Relaxed structures: Pm-3m TmAu(110) on Ibam SiS2(110)

7 cells of TmAu(110) on 4 of SiS2(110), with [1-11] along [1-11]; the film is strained by +1.6% and −1.8% in the plane and +0.2% along its normal. The learned potential PET-MAD placed the film on the substrate, for up to three pairs of terminations. DFT then relaxed up to 6 Å on each side of the interface, with the rest of the substrate held and the rest of the film rigid, and the same atoms of each slab alone.

The interface (35 Au, 64 S, 32 Si and 35 Tm atoms), relaxed in r2SCAN+rVV10:
166
Lattice="2.7623 5.5059 0 -16.5736 11.0119 0 0 0 44.8" pbc="T T F"
S -0.003 2.63 7.252
S -8.29 8.136 7.252
S -2.765 8.136 7.252
S -11.052 13.642 7.252
S -2.766 4.526 8.484
S -11.053 10.031 8.484
S -5.529 10.031 8.484
S -13.815 15.537 8.484
Si -4.148 2.942 8.847
Si -1.383 2.942 8.846
Si 1.377 2.941 8.847
Si -12.435 8.447 8.847
Si -9.669 8.448 8.846
Si -6.91 8.447 8.847
Si -4.145 8.448 8.846
Si -12.432 13.954 8.846
S -5.526 6.858 9.185
S -0.002 6.858 9.185
S -13.813 12.364 9.185
S -8.289 12.364 9.185
S -0.003 3.262 10.439
S -8.29 8.768 10.439
S -2.766 8.768 10.439
S -11.052 14.274 10.439
S -2.762 5.273 12.124
S -11.049 10.779 12.124
S -5.524 10.779 12.124
S -13.811 16.285 12.124
S -5.524 7.218 13.267
S 0 7.218 13.267
S -13.811 12.724 13.267
S -8.287 12.724 13.267
Si -6.906 5.654 13.702
Si -4.143 5.654 13.702
Si -1.381 5.654 13.702
Si 1.381 5.654 13.702
Si -15.192 11.16 13.702
Si -12.43 11.16 13.702
Si -9.668 11.16 13.702
Si -6.906 11.16 13.702
S -5.524 4.09 14.137
S 0 4.09 14.137
S -13.811 9.596 14.137
S -8.287 9.596 14.137
S 0 0.529 15.28
S -8.287 6.035 15.28
S -2.762 6.035 15.28
S -11.049 11.541 15.28
S -2.762 2.446 16.934
S -11.049 7.952 16.934
S -5.524 7.952 16.934
S -13.811 13.458 16.934
S -5.524 4.391 18.078
S 0 4.391 18.078
S -13.811 9.897 18.078
S -8.287 9.897 18.078
Si -4.143 2.827 18.512
Si -1.381 2.827 18.512
Si 1.381 2.827 18.512
Si -12.43 8.333 18.512
Si -9.668 8.333 18.512
Si -6.906 8.333 18.512
Si -4.143 8.333 18.512
Si -12.43 13.839 18.512
S 0 1.263 18.947
S -8.287 6.769 18.947
S -2.762 6.769 18.947
S -11.049 12.275 18.947
S -2.762 3.207 20.097
S -11.049 8.704 20.099
S -5.525 8.699 20.1
S -13.811 14.215 20.098
S 0.001 5.082 21.643
S -5.555 4.929 21.758
S -8.291 10.493 21.835
S -13.786 10.59 21.803
S 0.037 1.643 22.615
S -2.816 7.062 22.62
S -10.947 12.639 22.731
S -8.174 7.012 22.783
Si 1.413 5.636 23.142
Si -4.09 5.469 23.208
Si -1.38 5.611 23.191
Si -15.209 11.144 23.298
Si -6.863 11.075 23.307
Si -12.402 11.215 23.295
Si -6.906 5.396 23.37
Si -9.69 11.039 23.368
S -2.645 4.016 23.873
S -13.837 15.106 23.879
S -11.158 9.607 24.039
S -5.625 9.482 24.079
S 0.028 6.318 24.635
S -13.824 11.905 24.819
S -5.385 5.729 24.924
S -8.226 11.612 24.926
Tm -14.267 14.211 26.847
Tm -3.611 4.042 26.876
Tm -11.144 7.944 26.963
Tm -6.818 10.24 26.956
Tm -12.81 10.961 27.133
Tm 0.582 6.29 27.23
Tm -5.269 7.163 27.154
Au -0.687 3.484 27.341
Au -2.314 6.845 27.274
Au -8.191 7.531 27.266
Au -15.826 11.499 27.332
Au -11.339 13.733 27.286
Au -3.905 9.798 27.42
Au -9.887 10.666 27.4
Au -7.652 11.837 29.347
Au -4.463 5.422 29.411
Au -13.607 12.721 29.367
Au -2.949 2.55 29.472
Au 1.456 4.562 29.492
Tm 0.025 1.963 29.621
Tm -1.522 5.16 29.584
Tm -7.46 5.942 29.599
Tm -3.108 8.263 29.627
Au -6.108 8.729 29.603
Tm -9.025 9.062 29.579
Au -12.001 9.347 29.583
Tm -10.636 12.207 29.618
Tm -12.183 15.363 29.571
Au -0.744 3.556 32.02
Tm -3.703 3.949 32.02
Tm 0.637 6.309 32.02
Au -2.322 6.702 32.02
Tm -5.282 7.095 32.02
Au -8.241 7.489 32.02
Tm -11.201 7.882 32.02
Au -3.901 9.848 32.02
Tm -6.86 10.242 32.02
Au -9.82 10.635 32.02
Tm -12.779 11.028 32.02
Au -15.739 11.421 32.02
Au -11.398 13.781 32.02
Tm -14.358 14.174 32.02
Tm 0.039 1.986 34.566
Tm -1.539 5.133 34.566
Tm -7.458 5.919 34.566
Tm -3.118 8.279 34.566
Tm -9.037 9.065 34.566
Tm -10.615 12.212 34.566
Tm -12.194 15.358 34.566
Au -2.921 2.384 34.789
Au 1.42 4.744 34.789
Au -4.499 5.53 34.789
Au -6.077 8.676 34.789
Au -11.997 9.463 34.789
Au -7.656 11.823 34.789
Au -13.575 12.609 34.789
Au -0.753 3.565 36.944
Au -2.332 6.711 36.944
Au -8.251 7.498 36.944
Au -3.91 9.857 36.944
Au -9.829 10.644 36.944
Au -15.749 11.431 36.944
Au -11.408 13.79 36.944
Tm -3.712 3.957 37.272
Tm 0.629 6.316 37.272
Tm -5.29 7.103 37.272
Tm -11.209 7.889 37.272
Tm -6.869 10.249 37.272
Tm -12.788 11.036 37.272
Tm -14.366 14.182 37.272

The strained slab of Pm-3m TmAu(110) alone (35 Au and 35 Tm atoms), relaxed in r2SCAN+rVV10:
70
Lattice="2.7623 5.5059 0 -16.5736 11.0119 0 0 0 24" pbc="T T F"
Tm -3.671 3.941 7.019
Tm 0.67 6.301 7.019
Tm -5.249 7.087 7.019
Tm -11.168 7.874 7.019
Tm -6.828 10.233 7.019
Tm -12.747 11.02 7.019
Tm -14.325 14.166 7.019
Au -0.712 3.547 7.255
Au -2.29 6.694 7.255
Au -8.209 7.48 7.254
Au -3.868 9.84 7.254
Au -9.788 10.626 7.255
Au -15.707 11.413 7.255
Au -11.366 13.773 7.255
Tm 0.078 1.974 9.548
Au -2.882 2.369 9.453
Au 1.458 4.729 9.453
Tm -1.5 5.121 9.548
Au -4.461 5.516 9.453
Tm -7.419 5.907 9.548
Tm -3.079 8.267 9.548
Au -6.039 8.662 9.453
Tm -8.998 9.053 9.548
Au -11.958 9.448 9.453
Au -7.618 11.808 9.453
Tm -10.576 12.2 9.548
Au -13.537 12.595 9.453
Tm -12.155 15.346 9.548
Au -0.707 3.545 11.986
Tm -3.667 3.938 11.986
Tm 0.674 6.298 11.986
Au -2.286 6.691 11.986
Tm -5.245 7.084 11.986
Au -8.205 7.477 11.986
Tm -11.165 7.871 11.986
Au -3.864 9.837 11.986
Tm -6.824 10.23 11.986
Au -9.784 10.624 11.986
Tm -12.743 11.017 11.986
Au -15.703 11.41 11.986
Au -11.362 13.77 11.986
Tm -14.322 14.163 11.986
Tm 0.076 1.975 14.533
Tm -1.503 5.121 14.533
Tm -7.422 5.908 14.533
Tm -3.081 8.268 14.533
Tm -9 9.054 14.533
Tm -10.579 12.2 14.533
Tm -12.157 15.347 14.533
Au -2.884 2.373 14.756
Au 1.456 4.732 14.756
Au -4.463 5.519 14.756
Au -6.041 8.665 14.756
Au -11.96 9.452 14.756
Au -7.62 11.811 14.756
Au -13.539 12.598 14.756
Au -0.717 3.554 16.91
Au -2.295 6.7 16.91
Au -8.215 7.487 16.91
Au -3.874 9.846 16.91
Au -9.793 10.633 16.91
Au -15.712 11.419 16.91
Au -11.371 13.779 16.91
Tm -3.675 3.945 17.238
Tm 0.665 6.305 17.238
Tm -5.254 7.091 17.238
Tm -11.173 7.878 17.238
Tm -6.832 10.238 17.238
Tm -12.752 11.024 17.238
Tm -14.33 14.171 17.238
